Relaxed structures from a DFT study of CH3CHCHC(CH3)O adsorbed on Al/Rh-terminated RhAl(110)

They can include metastable forms and reference structures, such as a clean host or a free molecule. Learned potentials proposed many of the starting structures, and made any amorphous part.

A slab (Al32C5H8ORh32), relaxed in rev-vdW-DF2 with the first 32 atoms held:
78
Lattice="10.3569 0 0 -3.4523 9.7646 0 0 0 25" pbc="T T F"
Rh 0.863 1.221 6
Al 3.452 1.221 6
Rh 6.042 1.221 6
Al 8.631 1.221 6
Al 0 3.662 6
Rh 2.589 3.662 6
Al 5.178 3.662 6
Rh 7.768 3.662 6
Rh -0.863 6.103 6
Al 1.726 6.103 6
Rh 4.315 6.103 6
Al 6.905 6.103 6
Al -1.726 8.544 6
Rh 0.863 8.544 6
Al 3.452 8.544 6
Rh 6.042 8.544 6
Al 0 0 8.114
Rh 2.589 0 8.114
Al 5.178 0 8.114
Rh 7.768 0 8.114
Rh -0.863 2.441 8.114
Al 1.726 2.441 8.114
Rh 4.315 2.441 8.114
Al 6.905 2.441 8.114
Al -1.726 4.882 8.114
Rh 0.863 4.882 8.114
Al 3.452 4.882 8.114
Rh 6.042 4.882 8.114
Rh -2.589 7.324 8.114
Al 0 7.324 8.114
Rh 2.589 7.324 8.114
Al 5.179 7.324 8.114
Rh 0.872 1.216 10.176
Rh 6.032 1.248 10.243
Al 8.632 1.224 10.243
Rh 2.609 3.645 10.189
Al 0.001 3.67 10.223
Rh 7.74 3.672 10.21
Rh -0.869 6.106 10.182
Al 1.719 6.106 10.236
Rh 4.331 6.092 10.178
Al -1.728 8.543 10.244
Rh 0.85 8.548 10.172
Al 3.449 8.539 10.226
Rh 6.049 8.54 10.175
Al 3.45 1.226 10.272
Al 5.177 3.651 10.297
Al 6.911 6.106 10.264
Rh -0.817 2.459 12.215
Rh 0.852 4.879 12.238
Rh 2.577 7.332 12.233
Rh 4.343 9.706 12.221
Al 3.384 4.923 12.346
Rh -2.587 7.331 12.262
Rh -0.873 9.753 12.258
Al 1.7 9.751 12.341
Al 0.004 0.004 12.413
Al 1.736 2.442 12.434
Rh 4.297 2.492 12.42
Al -1.729 4.895 12.425
Rh 5.999 4.873 12.369
Al -0.002 7.304 12.447
Al 5.183 7.302 12.404
Al 7.027 2.417 12.56
O 6.639 1.986 14.288
C 5.309 2.089 14.521
C 4.729 3.394 14.528
C 5.565 4.599 14.515
H 6.594 4.36 14.821
H 3.736 3.479 14.986
H 4.017 6.096 14.951
H 5.04 0.002 15.069
C 5.006 5.763 15.315
H 5.682 6.629 15.286
C 4.738 1.006 15.404
H 3.643 1.052 15.457
H 5.16 1.144 16.416
H 4.878 5.471 16.374

A slab (Al32C5H8ORh32), relaxed in rev-vdW-DF2 with the first 32 atoms held:
78
Lattice="10.3569 0 0 -3.4523 9.7646 0 0 0 25" pbc="T T F"
Rh 0.863 1.221 6
Al 3.452 1.221 6
Rh 6.042 1.221 6
Al 8.631 1.221 6
Al 0 3.662 6
Rh 2.589 3.662 6
Al 5.178 3.662 6
Rh 7.768 3.662 6
Rh -0.863 6.103 6
Al 1.726 6.103 6
Rh 4.315 6.103 6
Al 6.905 6.103 6
Al -1.726 8.544 6
Rh 0.863 8.544 6
Al 3.452 8.544 6
Rh 6.042 8.544 6
Al 0 0 8.114
Rh 2.589 0 8.114
Al 5.178 0 8.114
Rh 7.768 0 8.114
Rh -0.863 2.441 8.114
Al 1.726 2.441 8.114
Rh 4.315 2.441 8.114
Al 6.905 2.441 8.114
Al -1.726 4.882 8.114
Rh 0.863 4.882 8.114
Al 3.452 4.882 8.114
Rh 6.042 4.882 8.114
Rh -2.589 7.324 8.114
Al 0 7.324 8.114
Rh 2.589 7.324 8.114
Al 5.179 7.324 8.114
Rh 0.873 1.21 10.179
Al 3.46 1.225 10.242
Rh 6.042 1.223 10.183
Al 8.634 1.22 10.237
Al 0.002 3.648 10.236
Al 5.168 3.644 10.245
Rh 2.589 3.655 10.172
Rh 7.739 3.675 10.202
Rh -0.884 6.117 10.199
Al 1.732 6.101 10.224
Rh 4.356 6.087 10.237
Al 3.457 8.546 10.239
Rh 6.068 8.519 10.223
Rh 0.86 8.55 10.169
Al 6.919 6.129 10.268
Al -1.715 8.547 10.262
Rh 2.617 0.023 12.244
Rh 7.784 0.003 12.241
Rh -0.847 2.418 12.244
Rh 0.87 4.872 12.233
Rh 2.569 7.323 12.217
Rh 4.321 2.452 12.26
Rh 6.145 4.888 12.323
Al 5.204 0.007 12.431
Al 6.924 2.417 12.439
Al -1.638 4.821 12.365
Al 3.401 4.861 12.373
Rh -2.51 7.313 12.445
Al 0.045 7.321 12.384
Al -3.451 9.764 12.397
Al 1.726 2.439 12.451
Al 5.103 7.378 12.531
O 5.239 6.163 14.023
C 6.377 5.55 14.417
C 7.6 6.365 14.468
C 7.579 7.778 14.619
H -1.875 5.83 14.845
H 6.588 8.221 14.786
H -1.519 9.508 15.058
H 5.34 3.832 15.205
H -0.705 7.942 15.25
C 6.201 4.468 15.45
C -1.664 8.465 15.377
H 7.102 3.843 15.522
H 6.03 4.94 16.435
H -1.91 8.475 16.454

A slab (Al32C5H8ORh32), relaxed in rev-vdW-DF2 with the first 32 atoms held:
78
Lattice="10.3569 0 0 -3.4523 9.7646 0 0 0 25" pbc="T T F"
Rh 0.863 1.221 6
Al 3.452 1.221 6
Rh 6.042 1.221 6
Al 8.631 1.221 6
Al 0 3.662 6
Rh 2.589 3.662 6
Al 5.178 3.662 6
Rh 7.768 3.662 6
Rh -0.863 6.103 6
Al 1.726 6.103 6
Rh 4.315 6.103 6
Al 6.905 6.103 6
Al -1.726 8.544 6
Rh 0.863 8.544 6
Al 3.452 8.544 6
Rh 6.042 8.544 6
Al 0 0 8.114
Rh 2.589 0 8.114
Al 5.178 0 8.114
Rh 7.768 0 8.114
Rh -0.863 2.441 8.114
Al 1.726 2.441 8.114
Rh 4.315 2.441 8.114
Al 6.905 2.441 8.114
Al -1.726 4.882 8.114
Rh 0.863 4.882 8.114
Al 3.452 4.882 8.114
Rh 6.042 4.882 8.114
Rh -2.589 7.324 8.114
Al 0 7.324 8.114
Rh 2.589 7.324 8.114
Al 5.179 7.324 8.114
Rh 0.857 1.227 10.178
Al 3.448 1.224 10.237
Rh 6.044 1.218 10.18
Al 8.638 1.225 10.244
Al -0.005 3.658 10.245
Rh 2.581 3.663 10.175
Al 5.177 3.658 10.229
Rh 7.771 3.659 10.174
Rh -0.858 6.1 10.177
Rh 4.282 6.142 10.243
Al 6.9 6.105 10.236
Rh 0.9 8.516 10.211
Rh 6.036 8.537 10.199
Al -1.726 8.553 10.226
Al 1.724 6.103 10.27
Al 3.461 8.54 10.285
Rh 2.585 0.002 12.225
Rh 7.792 0.02 12.247
Rh 4.313 2.442 12.247
Rh 6.042 4.868 12.209
Rh -2.571 7.335 12.22
Rh -0.864 2.448 12.26
Al 3.441 4.846 12.323
Rh 0.846 4.873 12.254
Al 0.018 0.021 12.436
Al 5.154 0.042 12.358
Al 6.906 2.452 12.445
Al 8.618 4.873 12.421
Al -0.037 7.319 12.387
Al 1.72 2.428 12.456
Rh 2.551 7.377 12.5
Al 5.248 7.349 12.624
O 5.188 7.005 14.505
C 2.546 8.304 14.535
H 3.434 8.945 14.634
C 2.817 6.895 14.691
H 4.51 0.104 14.943
C 4.142 6.424 14.977
H 4.659 4.384 15.082
H 2.007 6.274 15.087
H 0.448 8.215 15.135
C 1.337 8.852 15.264
C 4.361 5.194 15.786
H 3.47 4.874 16.338
H 1.571 8.905 16.343
H 5.214 5.343 16.463

A slab (Al32C5H8ORh32), relaxed in rev-vdW-DF2 with the first 32 atoms held:
78
Lattice="10.3569 0 0 -3.4523 9.7646 0 0 0 25" pbc="T T F"
Rh 0.863 1.221 6
Al 3.452 1.221 6
Rh 6.042 1.221 6
Al 8.631 1.221 6
Al 0 3.662 6
Rh 2.589 3.662 6
Al 5.178 3.662 6
Rh 7.768 3.662 6
Rh -0.863 6.103 6
Al 1.726 6.103 6
Rh 4.315 6.103 6
Al 6.905 6.103 6
Al -1.726 8.544 6
Rh 0.863 8.544 6
Al 3.452 8.544 6
Rh 6.042 8.544 6
Al 0 0 8.114
Rh 2.589 0 8.114
Al 5.178 0 8.114
Rh 7.768 0 8.114
Rh -0.863 2.441 8.114
Al 1.726 2.441 8.114
Rh 4.315 2.441 8.114
Al 6.905 2.441 8.114
Al -1.726 4.882 8.114
Rh 0.863 4.882 8.114
Al 3.452 4.882 8.114
Rh 6.042 4.882 8.114
Rh -2.589 7.324 8.114
Al 0 7.324 8.114
Rh 2.589 7.324 8.114
Al 5.179 7.324 8.114
Rh 0.83 1.227 10.227
Al 3.456 1.227 10.227
Rh 6.051 1.212 10.172
Rh 7.789 3.641 10.19
Rh 2.581 3.665 10.182
Al 5.169 3.663 10.237
Rh -0.849 6.095 10.17
Al 1.732 6.107 10.244
Rh 4.309 6.106 10.177
Al 6.901 6.101 10.221
Al -1.72 8.546 10.239
Rh 0.874 8.541 10.178
Rh 6.04 8.565 10.232
Al 8.633 1.215 10.299
Al 0.002 3.66 10.268
Al 3.453 8.544 10.263
Rh 2.627 0.018 12.221
Rh 4.299 2.446 12.244
Rh 6.035 4.895 12.232
Rh -2.56 7.27 12.21
Rh 0.874 4.9 12.252
Rh 2.594 7.322 12.263
Rh 7.734 0.054 12.358
Al 1.722 2.445 12.407
Al 6.832 2.485 12.358
Rh 9.453 2.5 12.429
Al 3.461 4.882 12.446
Al 8.622 4.89 12.387
Al 0.012 7.342 12.411
Al 5.17 7.322 12.39
Al 5.19 0.011 12.453
Al -3.336 9.694 12.573
O 6.441 9.455 14.275
C 8.619 0.182 14.394
C 8.56 1.657 14.438
C -0.639 2.462 14.635
H 7.598 2.078 14.763
H 0.268 1.887 14.852
H 8.669 4.292 15.192
H 0.087 4.443 15.18
H 4.289 8.159 15.259
C -0.746 3.76 15.402
C 4.342 9.238 15.453
H 3.319 9.635 15.504
H 4.835 9.39 16.432
H -0.721 3.545 16.486

A slab (Al32C5H8ORh32), relaxed in rev-vdW-DF2 with the first 32 atoms held:
78
Lattice="10.3569 0 0 -3.4523 9.7646 0 0 0 25" pbc="T T F"
Rh 0.863 1.221 6
Al 3.452 1.221 6
Rh 6.042 1.221 6
Al 8.631 1.221 6
Al 0 3.662 6
Rh 2.589 3.662 6
Al 5.178 3.662 6
Rh 7.768 3.662 6
Rh -0.863 6.103 6
Al 1.726 6.103 6
Rh 4.315 6.103 6
Al 6.905 6.103 6
Al -1.726 8.544 6
Rh 0.863 8.544 6
Al 3.452 8.544 6
Rh 6.042 8.544 6
Al 0 0 8.114
Rh 2.589 0 8.114
Al 5.178 0 8.114
Rh 7.768 0 8.114
Rh -0.863 2.441 8.114
Al 1.726 2.441 8.114
Rh 4.315 2.441 8.114
Al 6.905 2.441 8.114
Al -1.726 4.882 8.114
Rh 0.863 4.882 8.114
Al 3.452 4.882 8.114
Rh 6.042 4.882 8.114
Rh -2.589 7.324 8.114
Al 0 7.324 8.114
Rh 2.589 7.324 8.114
Al 5.179 7.324 8.114
Rh 7.777 3.659 10.143
Rh 0.873 1.218 10.182
Rh 6.01 1.243 10.214
Al 8.643 1.21 10.241
Al -0.001 3.653 10.23
Rh 2.627 3.655 10.222
Rh -0.877 6.109 10.181
Al 1.709 6.113 10.226
Al 3.448 8.546 10.224
Rh 6.04 8.532 10.187
Rh 0.832 8.567 10.162
Al 3.445 1.238 10.28
Al 5.189 3.673 10.275
Rh 4.314 6.109 10.256
Al 6.901 6.098 10.261
Al -1.742 8.545 10.251
Rh -0.829 2.423 12.247
Rh 0.837 4.878 12.222
Rh 2.439 7.442 12.207
Rh 4.312 9.715 12.236
Rh 2.57 0.008 12.263
Rh 6.201 4.737 12.319
Rh 7.724 7.326 12.266
Al 5.149 0.064 12.401
Al 1.721 2.444 12.422
Al 7.017 2.378 12.366
Al 3.348 4.998 12.412
Al -0.074 7.318 12.425
Rh 4.351 2.539 12.459
Al -1.693 4.857 12.461
Al 5.127 7.235 12.545
Al 6.88 9.75 12.455
O 4.275 5.981 13.797
C 5.248 4.932 14.186
C 4.442 3.684 14.395
C 4.98 2.395 14.619
H 6.078 2.337 14.682
H 3.439 3.867 14.818
H 6.574 6.318 15.194
H 4.618 0.372 15.336
H 3.186 1.422 15.356
C 6.045 5.377 15.397
C 4.275 1.402 15.51
H 6.794 4.617 15.66
H 5.368 5.52 16.26
H 4.484 1.643 16.568
